Relaxed crystal structures

TlH2PO4 (P-1), relaxed in r2SCAN+rVV10:
{"group": "P-1", "cell": {"a": 6.51, "b": 8.877, "c": 14.603, "alpha": 72.46, "beta": 88.15, "gamma": 90.08}, "sites": [["Tl", "2i", 0.2228, 0.452, 0.1181], ["Tl", "2i", 0.2725, 0.4183, 0.6237], ["Tl", "2i", 0.2213, 0.9284, 0.6259], ["Tl", "2i", 0.273, 0.949, 0.1324], ["H", "2i", 0.0231, 0.7341, 0.4933], ["H", "2i", 0.0199, 0.7731, 0.9907], ["H", "2i", 0.2337, 0.1257, 0.8176], ["H", "2i", 0.2359, 0.5596, 0.3155], ["H", "2i", 0.2521, 0.5842, 0.8086], ["H", "2i", 0.2537, 0.1089, 0.3102], ["H", "2i", 0.476, 0.7385, 0.9879], ["H", "2i", 0.4787, 0.7739, 0.4903], ["P", "2i", 0.2583, 0.8037, 0.3737], ["P", "2i", 0.2547, 0.8255, 0.8714], ["P", "2i", 0.2681, 0.3001, 0.3774], ["P", "2i", 0.2705, 0.3259, 0.8786], ["O", "2i", 0.1226, 0.3571, 0.953], ["O", "2i", 0.1164, 0.8625, 0.9523], ["O", "2i", 0.1208, 0.684, 0.4538], ["O", "2i", 0.1176, 0.1963, 0.4509], ["O", "2i", 0.1397, 0.7292, 0.8192], ["O", "2i", 0.1593, 0.4566, 0.319], ["O", "2i", 0.1593, 0.2263, 0.8216], ["O", "2i", 0.1425, 0.9508, 0.3217], ["O", "2i", 0.3261, 0.4879, 0.7998], ["O", "2i", 0.3434, 0.7126, 0.3083], ["O", "2i", 0.3374, 0.983, 0.8073], ["O", "2i", 0.3269, 0.2144, 0.3001], ["O", "2i", 0.4356, 0.7195, 0.9246], ["O", "2i", 0.4624, 0.3423, 0.4194], ["O", "2i", 0.4375, 0.8571, 0.4277], ["O", "2i", 0.4669, 0.2447, 0.919]]}

HgH2PO4 (P21/c), relaxed in r2SCAN+rVV10:
{"group": "P2_1/n", "cell": {"a": 5.727, "b": 13.948, "c": 4.883, "beta": 93.18}, "sites": [["Hg", "4e", 0.0838, 0.0468, 0.2021], ["P", "4e", 0.469, 0.1571, 0.5775], ["O", "4e", 0.2179, 0.1202, 0.5544], ["O", "4e", 0.6221, 0.1024, 0.3681], ["O", "4e", 0.5905, 0.1447, 0.8561], ["O", "4e", 0.4731, 0.2657, 0.494], ["H", "4e", 0.8195, 0.2058, 0.9241], ["H", "4e", 0.5886, 0.119, 0.1701]]}

PN2H (P212121), relaxed in r2SCAN+rVV10:
{"group": "P2_12_12_1", "cell": {"a": 4.635, "b": 4.643, "c": 7.054}, "sites": [["P", "4a", 0.0189, 0.2381, 0.1151], ["N", "4a", 0.1524, 0.4806, 0.2644], ["N", "4a", 0.286, 0.0951, 0.009], ["H", "4a", 0.3575, 0.4416, 0.3108]]}

BPH4 (Pmma), relaxed in r2SCAN+rVV10:
{"group": "Pmma", "cell": {"a": 7.937, "b": 3.235, "c": 4.655}, "sites": [["P", "2e", 0.25, 0, 0.0941], ["B", "2f", 0.25, 0.5, 0.8677], ["H", "4i", 0.1143, 0, 0.289], ["H", "4j", 0.1238, 0.5, 0.7225]]}

BPH6 (Pmn21), relaxed in r2SCAN+rVV10:
{"group": "Pmn2_1", "cell": {"a": 6.826, "b": 4.17, "c": 5.74}, "sites": [["B", "2a", 0, 0.3589, 0], ["P", "2a", 0, 0.1456, 0.2963], ["H", "2a", 0, 0.3411, 0.4954], ["H", "4b", 0.1604, -0.057, 0.3414], ["H", "2a", 0, 1.1437, 0.859], ["H", "4b", 0.1478, 0.5191, 0.9955]]}

BPH4 (Pmmn), relaxed in r2SCAN+rVV10:
{"group": "Pmmn", "origin": 1, "cell": {"a": 8.026, "b": 3.238, "c": 4.636}, "sites": [["P", "2a", 0, 0, 0.769], ["B", "2b", 0, 0.5, 0.5424], ["H", "4f", 0.1335, 0, -0.0337], ["H", "4f", 0.375, 0, 0.6021]]}

BPH4 (P212121), relaxed in r2SCAN+rVV10:
{"group": "P2_12_12_1", "cell": {"a": 5.669, "b": 9.484, "c": 4.73}, "sites": [["P", "4a", 0.3385, 0.0927, 0.107], ["B", "4a", 0.0698, 0.0549, 0.3475], ["H", "4a", 0.3027, 0.2211, 0.9629], ["H", "4a", 0.5364, 0.1283, 0.2713], ["H", "4a", 0.9088, 0.0153, 0.2005], ["H", "4a", 0.0231, 0.1576, 0.4877]]}

BPH4 (Pmn21), relaxed in r2SCAN+rVV10:
{"group": "Pmn2_1", "cell": {"a": 3.234, "b": 7.535, "c": 5.083}, "sites": [["P", "2a", 0, 0.2878, 0.055], ["B", "2a", 0, 0.8085, 0.4058], ["H", "2a", 0, 0.4752, 0.0366], ["H", "2a", 0, 0.2705, 0.3311], ["H", "2a", 0, 0.9653, 0.4498], ["H", "2a", 0, 0.7756, 0.1734]]}
